Relaxed surfaces of HgPt5Ba12O18 (P-1)

Miller indices refer to the conventional cell with roughly a = 7.7 Å, b = 9.2 Å, c = 20.1 Å, alpha = 82.3°, beta = 84.5°, gamma = 65.4°. A slab's termination, or an adsorbate's site, needn't be the most stable one. Unless it was free, the lattice is the bulk crystal's, which may come from another functional.

A (001) slab (24 Ba, 2 Hg, 36 O and 10 Pt atoms), relaxed in r2SCAN:
72
Lattice="7.703 0 0 3.8235 8.4168 0 0 0 33.2601" pbc="T T F"
O 1.892 2.106 7.947
O 5.747 2.101 7.941
O 5.715 6.202 7.92
O 9.587 6.434 7.92
Ba 7.516 4.246 8.05
Ba 3.685 4.308 8.012
Ba 3.904 8.332 8.017
Ba 7.776 8.382 8.053
O 6.059 0.106 9.919
O 5.418 4.106 9.902
O 9.43 4.504 9.934
O 5.867 8.125 9.944
Hg 1.888 2.107 9.99
Pt 5.738 2.106 9.99
Pt 5.742 6.17 9.985
Pt 9.556 6.459 9.985
Ba 3.738 4.278 11.939
Ba 7.581 4.253 11.933
Ba 3.863 8.348 11.941
Ba 7.722 8.376 11.935
O 1.887 2.107 12.05
O 5.734 2.111 12.074
O 5.733 6.232 12.074
O 9.565 6.391 12.073
O 3.799 4.211 14.565
O 7.664 4.207 14.561
O 7.64 8.414 14.561
O 11.504 8.412 14.565
Ba 1.889 2.104 14.713
Ba 5.741 2.104 14.693
Ba 5.729 6.302 14.718
Ba 9.576 6.32 14.718
O 3.791 2.101 16.624
O 7.693 2.102 16.636
Pt 3.808 4.206 16.63
Pt 7.663 4.204 16.63
O 3.802 6.31 16.63
O 7.653 6.31 16.63
Pt 7.644 8.415 16.63
Pt 11.499 8.414 16.63
Ba 1.891 2.099 18.548
Ba 5.73 6.3 18.542
Ba 9.578 6.317 18.542
Ba 5.742 2.099 18.567
O 3.803 4.208 18.695
O 7.667 4.205 18.699
O 7.643 8.413 18.699
O 11.508 8.409 18.695
O 1.894 2.095 21.21
O 5.749 2.092 21.186
O 5.742 6.228 21.187
O 9.574 6.387 21.186
Ba 7.585 4.243 21.325
Ba 3.741 4.272 21.319
Ba 3.866 8.341 21.321
Ba 7.726 8.367 21.327
Hg 1.892 2.096 23.27
Pt 5.745 2.096 23.27
O 5.425 4.097 23.341
O 9.44 4.494 23.316
Pt 5.751 6.16 23.275
Pt 9.565 6.45 23.275
O 5.877 8.115 23.326
O 6.065 0.097 23.358
Ba 7.531 4.237 25.208
Ba 3.7 4.288 25.243
Ba 3.919 8.312 25.248
Ba 7.791 8.373 25.21
O 1.888 2.097 25.313
O 5.737 2.102 25.319
O 5.719 6.186 25.34
O 9.592 6.418 25.34

A (110) slab (48 Ba, 4 Hg, 72 O and 20 Pt atoms), relaxed in r2SCAN with the first 57 atoms held:
144
Lattice="9.2678 0 0 1.1172 20.0995 0 0 0 29.6257" pbc="T T F"
Pt 1.711 1.466 12.187
Pt 8.143 8.156 12.158
Pt 5.545 14.87 12.184
O 8.175 6.099 12.436
O 5.575 12.821 12.467
O 2.822 19.518 12.46
Ba 8.248 3.481 12.805
Ba 5.615 10.219 12.767
Ba 2.759 16.901 12.799
O 7.443 15.047 12.856
O 0.633 8.245 13.011
O 3.619 1.586 13.067
Ba 5.604 6.367 13.285
Ba 2.736 13.057 13.321
Ba 9.375 19.777 13.305
O 9.319 17.145 13.635
O 5.538 3.747 13.658
O 2.808 10.427 13.655
Pt 5.538 1.695 13.921
Hg 2.823 8.386 13.923
Pt 9.258 15.084 13.887
O 2.83 6.346 14.196
O 9.292 13.021 14.157
O 6.655 19.748 14.19
Ba 2.823 3.711 14.542
Ba 6.72 17.136 14.5
Ba 9.296 10.399 14.561
O 1.747 15.175 14.74
O 7.453 1.807 14.789
O 5.008 8.539 14.837
Ba 6.727 13.315 15.016
Ba 3.932 20.003 15.035
Ba 9.303 6.578 15.077
O 9.368 3.966 15.387
O 6.731 10.693 15.42
O 3.925 17.368 15.381
Pt 9.368 1.919 15.656
Pt 6.765 8.63 15.691
Hg 3.932 15.328 15.654
O 6.704 6.569 15.942
O 3.947 13.287 15.922
O 1.217 19.967 15.919
Ba 6.648 3.937 16.272
Ba 4.019 10.657 16.256
Ba 1.151 17.347 16.292
O 2.019 2.029 16.51
O 6.122 15.469 16.566
O 8.58 8.667 16.721
Ba 6.658 0.133 16.773
Ba 3.996 6.813 16.778
Ba 1.141 13.495 16.81
O 3.933 4.196 17.117
O 1.18 10.893 17.11
O 7.848 17.615 17.142
Pt 3.927 2.149 17.39
Pt 1.21 8.844 17.393
Pt 7.88 15.558 17.419
Ba 3.047 5.679 8.24
O 8 7.657 8.197
Ba 6.782 19.329 8.226
Ba 9.763 12.291 8.266
O 6.794 16.556 8.531
O 2.976 3.093 8.624
Hg 7.011 14.562 8.585
O 9.697 9.869 8.719
Pt 3.002 1.093 8.764
O 7.106 12.55 8.847
Pt 0.558 7.801 8.866
O 0.667 5.723 9.11
O 4.372 19.142 9.094
Ba 7.118 9.685 9.278
Ba 0.547 3.09 9.418
Ba 4.343 16.589 9.495
O 9.265 14.435 9.633
O 2.507 7.721 9.71
O 5.459 1.106 9.754
Ba 7.231 5.877 9.815
Ba 1.819 19.336 9.915
Ba 4.49 12.49 10.022
O 7.247 3.278 10.341
O 1.807 16.7 10.312
Pt 7.282 1.23 10.416
O 4.412 10.036 10.369
Pt 1.826 14.626 10.376
O 4.405 5.902 10.521
Pt 4.37 7.964 10.467
O 1.817 12.553 10.514
O 8.351 19.251 10.48
Ba 4.497 3.222 10.911
Ba 8.405 16.681 10.905
Ba 1.694 9.897 11
O 6.293 7.999 11.156
O 9.141 1.267 11.426
O 3.654 14.622 11.435
Ba 1.617 6.113 11.621
Ba 8.312 12.856 11.603
Ba 5.554 19.605 11.63
O 1.666 3.502 11.906
O 8.177 10.223 11.892
O 5.472 16.91 11.881
O 3.958 0.113 17.64
O 1.279 6.81 17.685
O 7.844 13.494 17.684
Ba 1.184 4.138 17.922
Ba 7.706 10.863 17.976
Ba 5.137 17.608 17.963
O 3.1 9.09 18.129
O 5.797 2.365 18.202
O 9.7 15.722 18.451
Ba 1.089 0.332 18.563
Ba 5.05 13.811 18.568
Ba 7.575 7.042 18.658
O 2.327 17.789 18.999
O 7.674 4.451 19.109
O 4.925 11.178 19.055
Pt 2.362 15.737 19.093
Pt 7.666 2.359 19.183
Pt 4.909 9.102 19.205
O 2.318 13.67 19.211
O 7.648 0.331 19.255
O 4.921 7.043 19.276
Ba 2.256 11.219 19.556
Ba 4.898 4.366 19.727
O 0.3 2.553 19.817
Ba 8.732 17.848 19.783
O 6.743 9.29 19.94
O 4.222 15.97 19.853
Ba 2.372 7.105 20.083
Ba 4.991 0.571 20.234
Ba 8.878 14.025 20.308
O 2.15 4.587 20.451
O 6.033 17.966 20.489
Pt 2.259 2.481 20.708
O 8.899 11.179 20.725
Pt 6.155 15.904 20.718
O 2.394 0.455 20.841
O 6.299 13.835 20.853
O 9.175 7.174 21.038
Hg 8.983 9.17 20.985
O 4.088 2.645 21.332
Ba 6.228 11.421 21.313
Ba 3.62 18.039 21.305
Ba 9.062 4.498 21.353
O 7.974 16.052 21.392
